Relaxed point defects in K2GeMgTe4 (I-42m)

Each is one defect in a periodic cell, named by the atoms that it adds and removes. Nearby atoms may have rearranged, and its site needn't be the most stable one. Unless it was free, the lattice is the bulk crystal's, which may come from another functional.

Mg in place of one Te atom (Ge6K12Mg7Te23, charge -2), loosely relaxed in r2SCAN+rVV10:
48
Lattice="-8.544 8.544 0 8.544 8.544 0 4.272 4.272 -10.6993" pbc="T T T"
K 8.66 12.728 -10.694
Ge -4.01 13.052 -10.654
K 4.19 17.192 -10.694
Te 5.745 14.282 -9.161
Mg -2.102 14.979 -9.214
Te 2.823 11.373 -9.023
Te 11.512 11.516 -8.949
Te 1.472 7.105 -8.837
Te 6.953 9.798 -8.764
Te -1.431 10.001 -8.843
Te 1.207 15.464 -8.742
Ge 0 8.537 -7.173
K 8.633 12.785 -7.167
Mg 4.326 12.858 -7.174
K 4.251 17.159 -7.172
Mg 4.462 4.463 -7.116
Ge 8.415 8.433 -7.001
K 4.174 8.561 -7.019
K 0.011 12.701 -7.012
Te -1.477 7.075 -5.53
Te 1.444 9.983 -5.497
Te 1.404 18.487 -5.505
Te 2.787 5.812 -5.296
Te -2.739 11.335 -5.297
Te 5.719 11.352 -5.264
Te 2.815 14.252 -5.27
Te -1.558 15.528 -5.32
K 0.115 4.15 -3.578
Mg -0.032 8.505 -3.603
K -4.382 8.663 -3.577
Ge 4.236 12.772 -3.632
Ge 4.132 4.134 -3.535
K 4.269 8.513 -3.528
K -0.028 12.793 -3.531
Mg -0.026 17.051 -3.463
Te -2.807 5.725 -2.084
Te 2.818 11.345 -1.93
Te -2.805 14.278 -1.918
Te 1.441 7.067 -1.659
Te -1.475 9.981 -1.662
Te 7.023 10.02 -1.666
Te 1.479 15.538 -1.681
Te 2.576 2.591 -1.346
K -0.227 4.357 -0.098
K -4.198 8.296 -0.108
Mg 4.303 12.829 -0.07
Mg -4.228 12.854 -0.053
Ge -0.021 8.523 -0.034

Mg in place of one Te atom (Ge6K12Mg7Te23, charge +3, atomic moments summing to 0.6 μB), relaxed in r2SCAN+rVV10:
48
Lattice="-8.544 8.544 0 8.544 8.544 0 4.272 4.272 -10.6993" pbc="T T T"
Ge -3.641 13.399 -10.69
Ge 4.214 12.76 -10.591
Mg 8.479 17.033 -10.626
Mg -1.686 15.379 -9.85
Te 3.285 20.325 -9.322
Te 5.704 14.243 -9.064
Te 6.917 9.682 -8.98
Te 1.155 15.471 -9.002
Te 2.81 11.352 -8.872
Te 1.404 7.04 -8.666
Te -1.499 9.962 -8.66
Ge -0.08 16.994 -7.231
K 8.276 12.815 -7.127
K 4.269 16.821 -7.137
Ge -0.057 8.484 -7.028
K 4.157 8.549 -6.997
K 0.042 12.708 -7.002
Mg 4.299 12.825 -7.03
Mg 3.557 3.56 -6.641
Te 1.465 18.552 -5.797
Te -1.453 15.623 -5.529
Te -1.498 7.057 -5.389
Te 1.392 9.935 -5.43
Te 2.773 5.728 -5.13
Te -2.813 11.334 -5.123
Te 5.683 11.285 -5.103
Te 2.775 14.225 -5.123
Mg 0.071 17.134 -3.662
K -0.019 4.298 -3.555
Ge 4.378 4.388 -3.571
K -4.231 8.543 -3.557
Mg -0.048 8.504 -3.457
K 4.125 8.567 -3.526
K 0.041 12.69 -3.53
Ge 4.178 12.715 -3.527
Te 5.923 5.926 -2.108
Te 2.852 2.869 -1.982
Te -2.905 5.641 -1.97
Te 2.768 11.307 -1.836
Te 7.295 10.041 -1.66
Te 1.54 15.815 -1.671
Te 1.402 7.05 -1.516
Te -1.495 9.955 -1.51
Mg 4.51 4.533 -0.271
K -0.404 4.415 -0.017
K -4.113 8.136 -0.017
K 4.337 8.635 -0.031
K 0.101 12.867 -0.036

Mg in place of one Te atom (Ge6K12Mg7Te23, charge +1, atomic moments summing to 0.6 μB), relaxed in r2SCAN+rVV10:
48
Lattice="-8.544 8.544 0 8.544 8.544 0 4.272 4.272 -10.6993" pbc="T T T"
Mg 0.001 8.549 -10.695
Ge 4.246 12.793 -10.656
Ge -3.817 13.258 -10.597
Mg -1.776 15.3 -9.762
Te 11.613 11.619 -9.185
Te 5.73 14.267 -9.096
Te 1.117 15.386 -8.951
Te 6.854 9.64 -8.941
Te 2.83 11.369 -8.943
Te 1.441 7.086 -8.739
Te -1.462 9.989 -8.739
K 8.392 12.804 -7.188
K 4.264 16.922 -7.188
Ge -0.02 8.528 -7.103
Mg 4.306 12.839 -7.092
Ge -0.099 16.967 -7.144
K 4.154 8.523 -7.002
K -0.004 12.691 -7.003
Mg -5.028 12.047 -6.558
Te 1.472 18.555 -5.641
Te -1.47 7.075 -5.467
Te 1.425 9.962 -5.462
Te -1.508 15.571 -5.419
Te 5.707 11.316 -5.191
Te 2.78 14.247 -5.201
Te 2.777 5.74 -5.106
Te -2.794 11.314 -5.102
K 0.002 4.238 -3.575
K -4.299 8.546 -3.571
Ge 4.222 12.764 -3.596
Mg 0.029 17.098 -3.555
Mg -0.033 8.51 -3.518
K 4.226 8.586 -3.525
K 0.048 12.768 -3.525
Ge -4.172 12.911 -3.506
Te -2.845 5.695 -2.045
Te -2.632 14.454 -1.992
Te 2.83 2.843 -1.872
Te 2.809 11.356 -1.89
Te 1.437 7.085 -1.583
Te -1.461 9.985 -1.589
Te 7.258 10.068 -1.611
Te 1.539 15.784 -1.604
Mg -4.058 13.025 -0.175
K -0.34 4.44 -0.091
K -4.095 8.19 -0.086
K 4.37 8.635 -0.037
K 0.09 12.915 -0.035

Mg in place of one Te atom (Ge6K12Mg7Te23, charge -1, atomic moments summing to 0.6 μB), loosely relaxed in r2SCAN+rVV10:
48
Lattice="-8.544 8.544 0 8.544 8.544 0 4.272 4.272 -10.6993" pbc="T T T"
Ge -3.904 13.176 -10.492
Mg -1.715 15.366 -9.521
Te 5.723 14.255 -9.138
Te 2.807 11.345 -9.017
Te 11.493 11.508 -9.043
Te 6.818 9.718 -8.932
Te 1.189 15.346 -8.927
Te 1.442 7.087 -8.838
Te -1.47 9.995 -8.842
Ge -0.027 8.527 -7.188
Mg 4.288 12.813 -7.168
K 8.464 12.767 -7.191
K 4.229 16.987 -7.198
Ge -0.026 17.047 -7.074
K 4.151 8.46 -7.033
K -0.074 12.69 -7.041
Mg -5.053 12.025 -6.43
Te -1.48 7.062 -5.54
Te 1.431 9.982 -5.547
Te -1.533 15.551 -5.396
Te 1.548 18.627 -5.373
Te 5.708 11.314 -5.257
Te 2.777 14.241 -5.274
Te 2.725 5.791 -5.119
Te -2.746 11.258 -5.127
K 0.026 4.183 -3.561
Mg -0.034 8.52 -3.619
K -4.349 8.563 -3.565
Ge 4.226 12.769 -3.649
K 4.284 8.554 -3.544
K 0.016 12.822 -3.548
Mg -0.014 17.067 -3.499
Ge -4.227 12.851 -3.436
Te -2.831 5.713 -2.091
Te 2.803 11.346 -1.944
Te -2.64 14.442 -1.912
Te 1.44 7.092 -1.699
Te -1.454 9.99 -1.692
Te 7.191 10.036 -1.556
Te -5.754 11.328 -1.627
Te 1.491 15.725 -1.559
K -0.252 4.43 -0.139
K -4.114 8.278 -0.133
Mg 4.278 12.828 -0.072
Mg -4.046 13.023 -0.073
Ge -0.032 8.511 -0.041
K 4.332 8.55 -0.04
K 0.021 12.871 -0.041

Mg in place of one K atom (Ge6K11Mg7Te24, charge +1), relaxed in r2SCAN+rVV10:
48
Lattice="-8.544 8.544 0 8.544 8.544 0 4.272 4.272 -10.6993" pbc="T T T"
Mg 0.086 8.56 -10.685
K -0.011 12.732 -10.687
Ge 4.165 12.71 -10.595
Te 5.65 5.914 -9.248
Te 11.385 11.432 -9.089
Te 5.69 14.193 -9.105
Te 2.755 11.28 -8.966
Te 7.164 9.927 -8.875
Te 1.488 15.556 -8.752
Te 1.41 7.072 -8.709
Te -1.466 9.97 -8.744
Mg 4.201 4.413 -7.172
K 4.201 8.596 -7.178
Ge -0.016 16.978 -7.152
Ge -0.06 8.498 -7.1
K -0.036 12.793 -7.103
Mg 4.207 12.824 -7.105
K 8.449 12.83 -7.147
K 4.257 17.077 -7.148
Te 9.945 10.005 -5.634
Te -1.527 7.065 -5.461
Te 7.036 7.088 -5.496
Te 1.376 9.938 -5.454
Te 2.742 5.786 -5.205
Te -2.912 11.436 -5.247
Te 5.664 11.368 -5.19
Te 2.755 14.256 -5.174
K -0.073 4.238 -3.565
Ge 4.266 4.4 -3.631
K -4.304 8.54 -3.603
K 4.218 8.608 -3.596
Mg 8.48 8.62 -3.617
K -0.004 12.73 -3.565
Ge 4.211 12.812 -3.555
Mg -0.037 8.414 -3.529
Te 5.792 5.829 -2.06
Te -2.85 5.734 -1.999
Te -5.609 11.404 -1.906
Te 2.81 11.367 -1.866
Te 7.09 10.127 -1.662
Te 1.407 15.712 -1.688
Te -1.432 9.913 -1.596
Te 1.315 6.843 -1.446
Ge 8.479 8.606 -0.101
Mg 1.334 4.201 -0.032
K 4.283 8.592 -0.046
Mg -3.913 12.84 -0.045
K 0.101 12.833 -0.009

Mg in place of one Ge atom (Ge5K12Mg7Te24, charge -2), relaxed in r2SCAN+rVV10:
48
Lattice="-8.544 8.544 0 8.544 8.544 0 4.272 4.272 -10.6993" pbc="T T T"
K 4.29 8.471 -10.69
Mg -4.273 12.811 -10.66
K -0.071 12.834 -10.695
Mg 0.034 17.119 -10.615
Te 5.741 14.284 -9.197
Te 2.812 11.359 -9.117
Te -2.718 14.365 -8.952
Te 11.274 11.277 -8.916
Te 1.443 7.101 -8.814
Te -1.44 9.985 -8.819
Te 7.097 9.988 -8.677
Te 1.45 15.638 -8.68
Ge -0.013 8.531 -7.187
Mg -4.262 12.823 -7.239
Mg 4.296 12.835 -7.242
K 4.309 8.446 -7.126
K 8.64 12.782 -7.12
K -0.09 12.853 -7.128
K 4.24 17.179 -7.124
Ge -0.019 17.064 -7.018
Te 1.454 9.998 -5.583
Te -1.451 7.097 -5.517
Te 1.414 18.494 -5.377
Te 5.706 11.389 -5.326
Te 2.847 14.247 -5.33
Te -1.438 15.647 -5.331
Te 2.825 5.705 -5.172
Te -2.837 11.368 -5.166
Ge 4.261 12.805 -3.655
K -0.035 4.165 -3.556
K -4.369 8.506 -3.556
Mg 0.021 8.553 -3.616
K 4.342 8.607 -3.563
K 0.065 12.882 -3.566
Ge 4.257 4.26 -3.544
Mg -0.001 17.082 -3.342
Te -2.808 5.73 -2.053
Te 2.82 11.362 -1.978
Te -2.822 14.262 -1.944
Te 2.842 2.842 -1.844
Te 1.452 7.088 -1.669
Te -1.448 9.991 -1.681
Te 6.984 10.096 -1.671
Te 1.557 15.524 -1.67
Ge -0.014 8.531 -0.059
Mg 4.292 12.833 -0.091
K 4.358 8.511 0.001
K -0.032 12.901 -0.003

Mg in place of one Ge atom (Ge5K12Mg7Te24, charge -1, atomic moments summing to 0.6 μB), relaxed in r2SCAN+rVV10:
48
Lattice="-8.544 8.544 0 8.544 8.544 0 4.272 4.272 -10.6993" pbc="T T T"
K 4.292 8.491 -10.697
Mg 8.577 8.576 -10.672
K 8.615 12.796 -10.698
Mg 4.215 21.29 -10.693
Te 5.745 14.286 -9.186
Te 2.817 11.363 -9.108
Te 11.278 11.282 -8.868
Te -2.749 14.33 -8.888
Te 1.443 7.104 -8.803
Te -1.444 9.986 -8.807
Te 7.101 9.985 -8.732
Te 1.444 15.639 -8.735
Ge -0.014 8.533 -7.177
Mg 4.303 12.837 -7.227
Mg 4.264 4.264 -7.141
K 4.27 8.512 -7.129
K -0.025 12.806 -7.133
K 8.595 12.81 -7.12
Ge -0.004 17.078 -7.093
K 4.26 17.132 -7.123
Te 1.451 9.993 -5.569
Te -1.449 7.097 -5.51
Te 7.106 7.107 -5.437
Te 1.404 18.487 -5.412
Te 5.708 11.386 -5.301
Te 2.844 14.242 -5.31
Te 2.825 5.711 -5.145
Te -2.833 11.367 -5.146
K -0.038 4.198 -3.564
K -4.347 8.501 -3.566
Mg 0.014 8.552 -3.604
K 4.319 8.608 -3.567
Ge 4.268 12.81 -3.639
K 0.065 12.854 -3.567
Ge 4.263 4.262 -3.528
Mg 0.011 17.094 -3.364
Te -2.804 5.741 -2.041
Te 2.832 11.372 -1.96
Te -2.805 14.281 -1.952
Te 2.82 2.834 -1.871
Te 1.458 7.094 -1.661
Te -1.446 9.996 -1.664
Te 7.005 10.094 -1.678
Te 1.553 15.536 -1.673
Mg -4.243 4.302 -0.072
Ge -0.007 8.535 -0.05
K -4.321 8.557 0.001
K -0.017 12.883 0

Ge in place of one Te atom (Ge7K12Mg6Te23, charge -2), loosely relaxed in r2SCAN+rVV10:
48
Lattice="-8.544 8.544 0 8.544 8.544 0 4.272 4.272 -10.6993" pbc="T T T"
K 4.126 8.586 -10.655
Mg 0.039 17.105 -10.629
Ge -2.688 14.275 -9.37
Te 5.775 14.336 -9.162
Te 2.856 11.391 -8.988
Te 11.438 11.448 -9.021
Te -1.439 9.988 -8.878
Te 1.508 7.108 -8.785
Te 7.128 10.042 -8.691
Te 1.517 15.681 -8.668
Mg 4.366 4.48 -7.207
Ge -0.03 8.534 -7.174
K -0.029 12.834 -7.178
Mg 4.357 12.92 -7.162
K 4.292 8.546 -7.122
Ge 8.56 8.566 -7.08
K 8.642 12.885 -7.12
K 4.337 17.227 -7.128
Te -1.479 7.081 -5.479
Te 7.089 7.088 -5.498
Te 1.432 10.008 -5.545
Te 10.011 10.03 -5.461
Te 2.849 5.776 -5.266
Te -2.8 11.463 -5.345
Te 5.73 11.396 -5.244
Te 2.833 14.296 -5.246
Mg 0.021 8.514 -3.593
K 4.282 8.495 -3.578
K -0.055 12.802 -3.598
Ge 4.243 12.806 -3.61
Mg 0 17.045 -3.556
Ge 4.006 4.014 -3.536
K 0.129 4.16 -3.49
K -4.355 8.701 -3.512
Te 5.61 5.612 -2.005
Te -2.797 5.714 -2.023
Te 2.812 11.341 -1.947
Te 7.031 9.922 -1.707
Te -1.458 9.986 -1.675
Te 1.408 15.533 -1.706
Te 1.455 7.049 -1.634
Te -6.008 11.041 -1.039
Mg 4.315 12.772 -0.054
Ge 0.077 0.079 -0.016
K -4.177 8.336 -0.009
Ge 0.001 8.541 -0.018
K 4.339 8.464 -0.012
K -0.088 12.875 -0.028

Ge in place of one Te atom (Ge7K12Mg6Te23, charge -1, atomic moments summing to 0.4 μB), loosely relaxed in r2SCAN+rVV10:
48
Lattice="-8.544 8.544 0 8.544 8.544 0 4.272 4.272 -10.6993" pbc="T T T"
Mg 0.031 17.106 -10.616
Ge -2.751 14.321 -9.408
Te 5.764 14.303 -9.192
Te 2.868 11.409 -8.988
Te 11.434 11.436 -9.002
Te 1.454 7.114 -8.841
Te -1.425 9.986 -8.848
Te 7.123 10.026 -8.666
Te 1.492 15.66 -8.661
Ge 0.004 8.545 -7.185
Mg 4.375 12.918 -7.153
Mg 4.367 4.379 -7.143
K 4.301 8.529 -7.131
K -0.016 12.848 -7.14
K 8.647 12.876 -7.122
Ge 0.012 17.096 -7.062
K 4.332 17.193 -7.126
Te 1.464 10.01 -5.58
Te -1.437 7.107 -5.518
Te 7.095 7.097 -5.457
Te 10.022 10.021 -5.466
Te 2.872 5.768 -5.279
Te -2.776 11.419 -5.296
Te 5.75 11.397 -5.236
Te 2.853 14.292 -5.239
K 4.291 8.496 -3.575
Mg 0.025 8.555 -3.611
K -0.05 12.823 -3.582
Ge 4.252 12.796 -3.624
K 0.151 4.165 -3.505
K -4.358 8.699 -3.516
Ge -4.531 12.547 -3.533
Mg 0.005 17.083 -3.532
Te -2.804 5.73 -2.065
Te 2.812 11.355 -1.968
Te -2.94 14.143 -1.999
Te 7.016 9.945 -1.669
Te -1.452 9.98 -1.656
Te 1.412 15.548 -1.672
Te 1.445 7.085 -1.649
Te -6.023 11.051 -1.048
Mg 4.284 12.814 -0.09
K -0.184 4.373 0
K -4.164 8.338 -0.011
K 4.331 8.433 -0.013
Ge -0.007 8.533 -0.025
Ge -8.499 8.576 -0.031
K -0.107 12.871 -0.016

Ge in place of one K atom (Ge7K11Mg6Te24, charge +1), relaxed in r2SCAN+rVV10:
48
Lattice="-8.544 8.544 0 8.544 8.544 0 4.272 4.272 -10.6993" pbc="T T T"
Mg 0.107 8.556 -10.686
K 0.015 12.703 -10.69
Ge 4.219 12.721 -10.635
Te 5.742 5.827 -9.196
Te 11.399 11.431 -9.078
Te 5.704 14.201 -9.099
Te 2.808 11.262 -9.027
Te 7.137 9.886 -8.942
Te 1.488 15.528 -8.764
Te 1.412 7.055 -8.7
Te -1.461 9.967 -8.748
K 4.215 8.565 -7.262
Ge -0.044 16.926 -7.176
K 4.254 17.071 -7.15
Mg 4.228 4.373 -7.138
Ge -0.063 8.491 -7.105
K -0.028 12.759 -7.116
Mg 4.213 12.802 -7.127
K 8.426 12.85 -7.112
Te 9.893 9.99 -5.68
Te 7.014 7.056 -5.502
Te 1.401 9.951 -5.504
Te -1.53 7.09 -5.437
Te 2.729 5.776 -5.208
Te -2.959 11.395 -5.151
Te 5.682 11.372 -5.187
Te 2.757 14.245 -5.199
Ge 4.218 4.417 -3.585
K -4.359 8.532 -3.586
Mg -0.014 8.473 -3.551
K 4.21 8.618 -3.613
Mg 8.455 8.608 -3.622
K 0 12.727 -3.57
Ge 4.217 12.821 -3.565
K -0.075 4.275 -3.452
Te 5.788 5.839 -2.054
Te -2.86 5.754 -2.002
Te 2.822 11.379 -1.874
Te 2.855 2.916 -1.793
Te 7.096 10.113 -1.655
Te 1.405 15.716 -1.693
Te -1.429 9.928 -1.602
Te 1.452 6.98 -1.523
Ge 8.503 8.617 -0.08
Ge 1.114 4.257 -0.004
K 4.317 8.622 -0.038
Mg -3.892 12.835 -0.042
K 0.122 12.839 -0.013

Ge in place of one Mg atom (Ge7K12Mg5Te24, charge +2), relaxed in r2SCAN+rVV10:
48
Lattice="-8.544 8.544 0 8.544 8.544 0 4.272 4.272 -10.6993" pbc="T T T"
Mg 0.02 8.565 -10.652
K 4.22 8.566 -10.692
K 0.027 12.767 -10.694
K 8.528 12.844 -10.691
K 4.305 17.071 -10.691
Te 2.821 11.374 -9.053
Te 5.713 14.256 -9.13
Te 7.111 9.981 -8.855
Te -2.884 14.189 -8.941
Te 1.442 15.657 -8.85
Te 2.868 19.944 -8.821
Te 1.445 7.077 -8.665
Te -1.459 9.99 -8.667
Ge 8.538 8.541 -7.211
Ge -0.012 8.532 -7.054
K 4.307 8.686 -7.141
Ge -4.255 12.821 -7.14
Mg 4.283 12.827 -7.122
K 8.353 12.817 -7.134
K 0.15 12.852 -7.134
K 4.274 16.896 -7.128
Te 10.001 10.003 -5.601
Te 7.107 7.109 -5.535
Te 1.464 10.004 -5.494
Te 2.877 5.666 -5.408
Te -1.442 7.105 -5.399
Te -2.877 11.417 -5.395
Te 5.712 11.367 -5.154
Te 2.824 14.253 -5.15
K -0.036 4.267 -3.575
Ge 4.253 4.26 -3.588
K -4.269 8.514 -3.57
K 4.253 8.596 -3.573
K 0.052 12.788 -3.57
Mg 0.019 17.096 -3.589
Mg 0.037 8.573 -3.518
Ge 4.257 12.798 -3.525
Te 5.74 5.744 -2.079
Te 2.795 2.806 -1.998
Te -2.822 5.714 -1.934
Te 2.83 11.371 -1.852
Te 1.463 7.065 -1.615
Te -1.475 10.011 -1.63
Te 7.095 9.97 -1.592
Te 1.441 15.627 -1.592
Mg -4.256 12.828 -0.088
Ge -0.023 8.526 -0.019
Ge -0.032 17.044 -0.01

Ge in place of one Mg atom (Ge17K32Mg15Te64, charge +1, atomic moments summing to 0.6 μB), relaxed in r2SCAN+rVV10:
128
Lattice="-17.088 0 0 0 -17.088 0 -8.544 -8.544 14.2658" pbc="T T T"
Ge -17.082 -17.084 0.002
Mg -4.263 -12.824 0.007
Mg -12.821 -4.266 0.006
Te -7.103 -15.629 1.623
Te -9.992 -9.991 1.618
Te -1.457 -9.985 1.625
Te -15.63 -7.102 1.624
Te -7.098 -7.097 1.617
Te -9.986 -1.454 1.624
Te -15.638 -15.643 1.701
Te -1.427 -1.429 1.717
Te -11.366 -14.264 1.92
Te -14.264 -11.367 1.915
Te -5.701 -11.378 1.948
Te -2.821 -5.716 1.92
Te -5.715 -2.822 1.915
Te -2.805 -14.274 1.963
Te -11.378 -5.7 1.953
Te -14.274 -2.805 1.959
Ge -12.826 -12.823 3.543
Ge -4.264 -4.262 3.546
Ge -17.073 -17.077 3.56
K -12.735 -17.09 3.561
Mg -8.541 -17.087 3.562
K -4.342 -17.091 3.566
K -8.539 -12.81 3.562
Ge -4.262 -12.821 3.584
K -17.085 -12.731 3.562
Mg -17.084 -8.546 3.563
K -12.815 -8.544 3.562
Mg -8.542 -8.544 3.561
K -4.266 -8.548 3.563
K -17.086 -4.337 3.566
Ge -12.823 -4.259 3.586
K -8.542 -4.261 3.563
Te -19.899 -19.897 5.175
Te -11.372 -19.906 5.213
Te -14.28 -14.28 5.166
Te -5.716 -14.265 5.209
Te -19.907 -11.371 5.212
Te -11.384 -11.383 5.176
Te -14.264 -5.717 5.212
Te -5.71 -5.711 5.17
Te -15.642 -18.519 5.414
Te -18.522 -15.642 5.408
Te -7.104 -18.543 5.506
Te -9.984 -15.626 5.497
Te -15.626 -9.985 5.503
Te -7.094 -9.987 5.508
Te -18.542 -7.106 5.501
Te -9.988 -7.095 5.504
Ge -17.09 -17.085 7.115
K -12.786 -17.063 7.125
Ge -8.548 -17.085 7.129
K -4.299 -17.098 7.133
K -17.07 -12.791 7.126
Mg -12.822 -12.825 7.119
K -8.547 -12.809 7.132
Mg -4.292 -12.795 7.148
Ge -17.087 -8.546 7.13
K -12.804 -8.541 7.133
Ge -8.546 -8.544 7.138
K -4.277 -8.535 7.134
K -17.103 -4.305 7.134
Mg -12.789 -4.296 7.15
K -8.54 -4.284 7.135
Mg -4.269 -4.273 7.121
Te -18.534 -18.531 8.717
Te -15.644 -15.642 8.716
Te -9.997 -18.535 8.755
Te -7.098 -15.638 8.756
Te -18.536 -9.996 8.755
Te -9.993 -9.992 8.773
Te -15.639 -7.098 8.756
Te -7.099 -7.1 8.775
Te -14.266 -19.906 9.047
Te -5.716 -19.914 9.062
Te -19.903 -14.269 9.054
Te -11.368 -14.261 9.065
Te -14.262 -11.368 9.059
Te -5.728 -11.358 9.09
Te -19.914 -5.72 9.069
Te -11.356 -5.73 9.1
Ge -21.359 -21.357 10.697
K -17.074 -21.365 10.697
Ge -12.819 -21.357 10.697
K -8.531 -21.345 10.699
K -21.372 -17.08 10.696
Mg -17.086 -17.089 10.686
K -12.806 -17.1 10.692
Mg -8.546 -17.088 10.695
Ge -21.358 -12.818 10.698
K -17.095 -12.802 10.693
Ge -12.819 -12.816 10.692
K -8.552 -12.821 10.694
K -12.828 -8.56 10.696
K -21.351 -8.539 10.699
Mg -17.084 -8.549 10.695
Mg -8.545 -8.546 10.705
Te -22.809 -22.809 12.344
Te -14.264 -22.805 12.328
Te -19.898 -19.897 12.302
Te -11.375 -19.912 12.327
Te -22.805 -14.263 12.329
Te -14.278 -14.278 12.295
Te -19.911 -11.373 12.329
Te -11.368 -11.367 12.34
Te -18.529 -24.181 12.631
Te -24.181 -18.53 12.637
Te -15.637 -18.531 12.62
Te -18.532 -15.638 12.615
Te -9.996 -15.643 12.635
Te -15.64 -9.995 12.639
Te -9.991 -24.182 12.672
Te -24.179 -9.99 12.674
Mg -21.331 -21.334 14.246
Mg -12.841 -12.844 14.243
K -12.843 -25.61 14.262
K -17.078 -21.352 14.258
K -8.561 -21.328 14.262
K -21.346 -17.072 14.258
Ge -17.089 -17.087 14.253
K -12.821 -17.087 14.26
Ge -8.545 -17.086 14.263
K -25.616 -12.85 14.26
K -17.094 -12.827 14.261
K -21.32 -8.552 14.259
Ge -17.088 -8.542 14.262

One K vacancy (Ge16K31Mg16Te64, charge -1), relaxed in r2SCAN+rVV10:
127
Lattice="-17.088 0 0 0 -17.088 0 -8.544 -8.544 14.2658" pbc="T T T"
Mg -12.849 -12.814 0.001
K -8.549 -12.818 0.002
Mg -4.217 -12.825 0
Ge -17.085 -8.536 0.002
K -12.799 -8.538 0.008
Ge -8.543 -8.533 0.006
K -8.556 -4.275 0.006
Mg -4.275 -4.275 -0.001
K -0.011 -4.275 0.003
Ge -8.545 -0.009 0.005
K -4.28 -0.024 0.013
Ge -0.003 -0.007 0.003
Te -15.619 -15.663 1.599
Te -7.105 -15.656 1.643
Te -9.982 -9.981 1.636
Te -1.463 -9.973 1.594
Te -15.636 -7.078 1.637
Te -7.091 -7.088 1.639
Te -9.995 -1.457 1.634
Te -1.446 -1.468 1.634
Te -2.876 -14.33 1.94
Te -11.355 -14.244 1.941
Te -5.722 -11.389 1.931
Te -14.207 -11.31 1.927
Te -11.362 -5.707 1.949
Te -2.83 -5.721 1.942
Te -14.259 -2.825 1.938
Te -5.729 -2.838 1.948
K -17.085 -12.818 3.116
Mg -17.062 -17.082 3.537
Mg -17.11 -8.55 3.537
K -12.832 -17.07 3.557
Mg -8.549 -17.101 3.584
K -4.304 -17.115 3.587
Ge -4.295 -12.865 3.553
Ge -12.789 -12.762 3.553
K -8.536 -12.818 3.57
K -4.272 -8.566 3.559
K -12.808 -8.524 3.58
Mg -8.538 -8.536 3.582
K -17.085 -4.276 3.564
Ge -12.813 -4.259 3.577
K -8.54 -4.281 3.617
Ge -4.278 -4.285 3.577
Te -14.283 -14.216 5.137
Te -19.893 -11.413 5.147
Te -19.922 -19.927 5.211
Te -11.368 -19.904 5.214
Te -5.743 -14.277 5.219
Te -11.34 -11.354 5.226
Te -14.256 -5.711 5.203
Te -5.718 -5.733 5.208
Te -7.12 -18.553 5.539
Te -15.644 -18.538 5.501
Te -18.547 -15.656 5.466
Te -10.002 -15.643 5.513
Te -15.631 -9.978 5.472
Te -7.089 -9.99 5.517
Te -18.533 -7.097 5.499
Te -9.971 -7.085 5.533
K -17.098 -12.817 6.987
Ge -17.109 -17.087 7.111
K -12.825 -17.087 7.129
K -4.28 -17.107 7.143
Mg -21.343 -12.816 7.111
Mg -12.833 -12.82 7.11
K -8.553 -12.819 7.137
K -21.344 -8.556 7.131
Ge -17.071 -8.545 7.115
K -12.801 -8.54 7.139
K -17.097 -4.275 7.131
Mg -21.37 -21.368 7.157
Mg -12.809 -21.359 7.155
Ge -8.566 -17.088 7.159
Ge -8.523 -8.539 7.161
K -8.554 -21.361 7.283
Te -15.662 -15.63 8.738
Te -18.514 -10.01 8.734
Te -18.541 -18.536 8.756
Te -10.001 -18.522 8.799
Te -7.1 -15.639 8.772
Te -9.989 -9.994 8.763
Te -15.633 -7.1 8.763
Te -7.088 -7.108 8.807
Te -5.734 -19.961 9.124
Te -14.296 -19.899 9.05
Te -19.911 -14.272 9.057
Te -11.382 -14.256 9.059
Te -14.268 -11.362 9.054
Te -5.708 -11.378 9.057
Te -19.884 -5.737 9.056
Te -11.356 -5.672 9.128
Ge -21.335 -21.409 10.719
K -17.083 -21.366 10.702
Ge -12.845 -21.308 10.717
K -21.375 -17.106 10.707
Mg -17.09 -17.083 10.69
K -12.839 -17.067 10.69
Mg -8.516 -17.094 10.733
Ge -21.354 -12.824 10.69
K -17.085 -12.823 10.655
Ge -12.826 -12.809 10.689
K -8.541 -12.821 10.7
K -21.361 -8.567 10.693
Mg -17.087 -8.557 10.69
K -12.82 -8.531 10.708
Mg -8.571 -8.544 10.733
K -8.542 -21.366 11.149
Te -22.748 -22.87 12.337
Te -14.271 -22.796 12.328
Te -19.9 -19.926 12.331
Te -11.421 -19.852 12.337
Te -22.802 -14.265 12.319
Te -14.274 -14.26 12.318
Te -19.903 -11.377 12.322
Te -11.376 -11.372 12.324
Te -18.527 -24.199 12.634
Te -15.648 -18.521 12.639
Te -18.536 -15.636 12.635
Te -9.986 -15.62 12.634
Te -24.19 -10.015 12.639
Te -15.643 -10.002 12.639
Te -10.015 -24.208 12.672
Te -24.16 -18.513 12.673
K -12.819 -17.084 14.259
Mg -21.359 -12.818 14.264
K -21.347 -8.56 14.26
